Relaxed surfaces of CaMnSi (P4/nmm)

Miller indices refer to the conventional cell with roughly a = 4.2 Å, c = 7.1 Å. A slab's termination, or an adsorbate's site, needn't be the most stable one. Unless it was free, the lattice is the bulk crystal's, which may come from another functional.

A (001) slab (4 Ca, 4 Mn and 4 Si atoms), relaxed in r2SCAN:
12
Lattice="4.1974 0 0 0 4.1974 0 0 0 26.7771" pbc="T T F"
Ca 3.148 3.148 7.54
Si 1.049 1.049 8.397
Mn 3.148 1.049 9.865
Mn 1.049 3.148 9.865
Si 3.148 3.148 11.336
Ca 1.049 1.049 12.206
Ca 3.148 3.148 14.571
Si 1.049 1.049 15.441
Mn 3.148 1.049 16.912
Mn 1.049 3.148 16.912
Si 3.148 3.148 18.38
Ca 1.049 1.049 19.237

A (001) slab with H added as an adsorbate (16 Ca, 1 H, 16 Mn and 16 Si atoms), relaxed in r2SCAN with the first 24 atoms held:
49
Lattice="8.3949 0 0 0 8.3949 0 0 0 26.7771" pbc="T T F"
Ca 3.148 3.148 6.29
Ca 7.346 3.148 6.29
Ca 3.148 7.346 6.29
Ca 7.346 7.346 6.29
Si 1.049 1.049 7.147
Si 5.247 1.049 7.147
Si 1.049 5.247 7.147
Si 5.247 5.247 7.147
Mn 3.148 1.049 8.615
Mn 7.346 1.049 8.615
Mn 1.049 3.148 8.615
Mn 5.247 3.148 8.615
Mn 3.148 5.247 8.615
Mn 7.346 5.247 8.615
Mn 1.049 7.346 8.615
Mn 5.247 7.346 8.615
Si 3.148 3.148 10.086
Si 7.346 3.148 10.086
Si 3.148 7.346 10.086
Si 7.346 7.346 10.086
Ca 1.049 1.049 10.956
Ca 5.247 1.049 10.956
Ca 1.049 5.247 10.956
Ca 5.247 5.247 10.956
Ca 3.148 3.148 13.306
Ca 7.346 3.148 13.323
Ca 3.148 7.346 13.323
Ca 7.346 7.346 13.324
Si 1.051 1.052 14.204
Si 5.245 1.052 14.204
Si 1.051 5.245 14.204
Si 5.245 5.245 14.204
Mn 3.148 1.034 15.656
Mn 7.346 1.048 15.668
Mn 1.034 3.148 15.656
Mn 5.263 3.148 15.656
Mn 7.346 5.249 15.668
Mn 3.148 5.263 15.656
Mn 1.048 7.346 15.668
Mn 5.248 7.346 15.668
Si 3.148 3.148 17.014
Si 7.346 3.148 17.133
Si 3.148 7.346 17.133
Si 7.346 7.346 17.131
Ca 1.039 1.039 17.971
Ca 5.258 1.039 17.971
Ca 1.038 5.258 17.971
Ca 5.258 5.258 17.971
H 3.149 3.146 18.635

A (001) slab with H added as an adsorbate (16 Ca, 1 H, 16 Mn and 16 Si atoms, net moment 0.1 μB), relaxed in r2SCAN with the first 24 atoms held:
49
Lattice="8.3949 0 0 0 8.3949 0 0 0 26.7771" pbc="T T F"
Ca 3.148 3.148 6.29
Ca 7.346 3.148 6.29
Ca 3.148 7.346 6.29
Ca 7.346 7.346 6.29
Si 1.049 1.049 7.147
Si 5.247 1.049 7.147
Si 1.049 5.247 7.147
Si 5.247 5.247 7.147
Mn 3.148 1.049 8.615
Mn 7.346 1.049 8.615
Mn 1.049 3.148 8.615
Mn 5.247 3.148 8.615
Mn 3.148 5.247 8.615
Mn 7.346 5.247 8.615
Mn 1.049 7.346 8.615
Mn 5.247 7.346 8.615
Si 3.148 3.148 10.086
Si 7.346 3.148 10.086
Si 3.148 7.346 10.086
Si 7.346 7.346 10.086
Ca 1.049 1.049 10.956
Ca 5.247 1.049 10.956
Ca 1.049 5.247 10.956
Ca 5.247 5.247 10.956
Ca 3.148 3.14 13.323
Ca 7.346 3.14 13.343
Ca 3.148 7.354 13.323
Ca 7.346 7.354 13.343
Si 1.066 1.049 14.18
Si 5.23 1.049 14.18
Si 1.071 5.247 14.181
Si 5.226 5.247 14.181
Mn 7.346 1.049 15.639
Mn 7.346 5.247 15.593
Mn 1.083 3.131 15.676
Mn 5.214 3.131 15.676
Mn 3.148 5.247 15.692
Mn 1.083 7.363 15.676
Mn 5.214 7.363 15.676
Mn 3.148 1.049 15.753
Si 7.346 3.187 17.012
Si 7.346 7.307 17.012
Si 3.148 3.142 17.199
Si 3.148 7.351 17.199
Ca 1.039 5.247 17.983
Ca 5.257 5.247 17.983
Ca 0.789 1.049 18.239
Ca 5.507 1.049 18.239
H 7.346 1.049 19.565

A (001) slab with N added as an adsorbate (16 Ca, 16 Mn, 1 N and 16 Si atoms), relaxed in r2SCAN with the first 24 atoms held:
49
Lattice="8.3949 0 0 0 8.3949 0 0 0 26.7771" pbc="T T F"
Ca 3.148 3.148 6.29
Ca 7.346 3.148 6.29
Ca 3.148 7.346 6.29
Ca 7.346 7.346 6.29
Si 1.049 1.049 7.147
Si 5.247 1.049 7.147
Si 1.049 5.247 7.147
Si 5.247 5.247 7.147
Mn 3.148 1.049 8.615
Mn 7.346 1.049 8.615
Mn 1.049 3.148 8.615
Mn 5.247 3.148 8.615
Mn 3.148 5.247 8.615
Mn 7.346 5.247 8.615
Mn 1.049 7.346 8.615
Mn 5.247 7.346 8.615
Si 3.148 3.148 10.086
Si 7.346 3.148 10.086
Si 3.148 7.346 10.086
Si 7.346 7.346 10.086
Ca 1.049 1.049 10.956
Ca 5.247 1.049 10.956
Ca 1.049 5.247 10.956
Ca 5.247 5.247 10.956
Ca 3.157 3.148 13.321
Ca 7.337 3.148 13.326
Ca 3.147 7.346 13.323
Ca 7.349 7.346 13.342
Si 1.04 1.032 14.179
Si 5.262 1.044 14.204
Si 1.04 5.264 14.179
Si 5.262 5.252 14.204
Mn 3.144 1 15.612
Mn 1.019 3.148 15.588
Mn 5.316 3.148 15.647
Mn 3.144 5.296 15.612
Mn 7.371 1.026 15.744
Mn 7.371 5.271 15.744
Mn 5.263 7.346 15.722
Mn 1.03 7.346 15.766
Si 3.206 3.148 16.94
Si 7.357 3.148 17.157
Si 3.155 7.346 17.167
Si 7.337 7.346 17.24
Ca 5.148 1.144 18.067
Ca 5.148 5.152 18.067
Ca 1.296 1.313 18.215
Ca 1.296 4.983 18.215
N 2.763 3.148 18.624

A (001) slab with N added as an adsorbate (16 Ca, 16 Mn, 1 N and 16 Si atoms, net moment 0.8 μB), relaxed in r2SCAN with the first 24 atoms held:
49
Lattice="8.3949 0 0 0 8.3949 0 0 0 26.7771" pbc="T T F"
Ca 3.148 3.148 6.29
Ca 7.346 3.148 6.29
Ca 3.148 7.346 6.29
Ca 7.346 7.346 6.29
Si 1.049 1.049 7.147
Si 5.247 1.049 7.147
Si 1.049 5.247 7.147
Si 5.247 5.247 7.147
Mn 3.148 1.049 8.615
Mn 7.346 1.049 8.615
Mn 1.049 3.148 8.615
Mn 5.247 3.148 8.615
Mn 3.148 5.247 8.615
Mn 7.346 5.247 8.615
Mn 1.049 7.346 8.615
Mn 5.247 7.346 8.615
Si 3.148 3.148 10.086
Si 7.346 3.148 10.086
Si 3.148 7.346 10.086
Si 7.346 7.346 10.086
Ca 1.049 1.049 10.956
Ca 5.247 1.049 10.956
Ca 1.049 5.247 10.956
Ca 5.247 5.247 10.956
Ca 3.13 3.148 13.32
Ca 7.364 3.148 13.285
Ca 3.114 7.346 13.339
Ca 7.389 7.346 13.347
Si 1.049 1.039 14.239
Si 5.237 1.059 14.151
Si 5.237 5.238 14.151
Si 1.049 5.257 14.239
Mn 3.167 1.061 15.648
Mn 7.3 1.118 15.627
Mn 5.268 3.148 15.635
Mn 3.167 5.235 15.648
Mn 7.3 5.178 15.627
Mn 5.274 7.346 15.586
Mn 1.039 3.148 15.677
Mn 1.077 7.346 15.844
Si 7.244 7.346 17.02
Si 3.165 3.148 17.091
Si 3.298 7.346 17.053
Si 7.35 3.148 17.172
N 0.422 7.346 17.775
Ca 5.205 1.097 17.968
Ca 5.205 5.2 17.968
Ca 1.115 1.068 18.081
Ca 1.115 5.228 18.081

A (001) slab (16 Ca, 16 Mn and 16 Si atoms), relaxed in r2SCAN with the first 24 atoms held:
48
Lattice="8.3949 0 0 0 8.3949 0 0 0 26.7771" pbc="T T F"
Ca 3.148 3.148 6.29
Ca 7.346 3.148 6.29
Ca 3.148 7.346 6.29
Ca 7.346 7.346 6.29
Si 1.049 1.049 7.147
Si 5.247 1.049 7.147
Si 1.049 5.247 7.147
Si 5.247 5.247 7.147
Mn 3.148 1.049 8.615
Mn 7.346 1.049 8.615
Mn 1.049 3.148 8.615
Mn 5.247 3.148 8.615
Mn 3.148 5.247 8.615
Mn 7.346 5.247 8.615
Mn 1.049 7.346 8.615
Mn 5.247 7.346 8.615
Si 3.148 3.148 10.086
Si 7.346 3.148 10.086
Si 3.148 7.346 10.086
Si 7.346 7.346 10.086
Ca 1.049 1.049 10.956
Ca 5.247 1.049 10.956
Ca 1.049 5.247 10.956
Ca 5.247 5.247 10.956
Ca 3.15 3.148 13.326
Ca 7.347 3.148 13.327
Ca 3.15 7.346 13.327
Ca 7.348 7.346 13.327
Si 1.051 1.049 14.197
Si 5.249 1.049 14.198
Si 1.051 5.247 14.197
Si 5.249 5.247 14.198
Mn 3.15 1.049 15.67
Mn 7.347 1.049 15.67
Mn 1.051 3.148 15.669
Mn 5.249 3.148 15.67
Mn 3.15 5.247 15.67
Mn 7.347 5.247 15.67
Mn 1.052 7.346 15.67
Mn 5.249 7.346 15.67
Si 3.15 3.148 17.139
Si 7.347 3.148 17.139
Si 3.15 7.346 17.139
Si 7.347 7.346 17.139
Ca 5.249 1.048 17.997
Ca 1.052 1.051 17.998
Ca 1.052 5.245 17.998
Ca 5.249 5.248 17.997
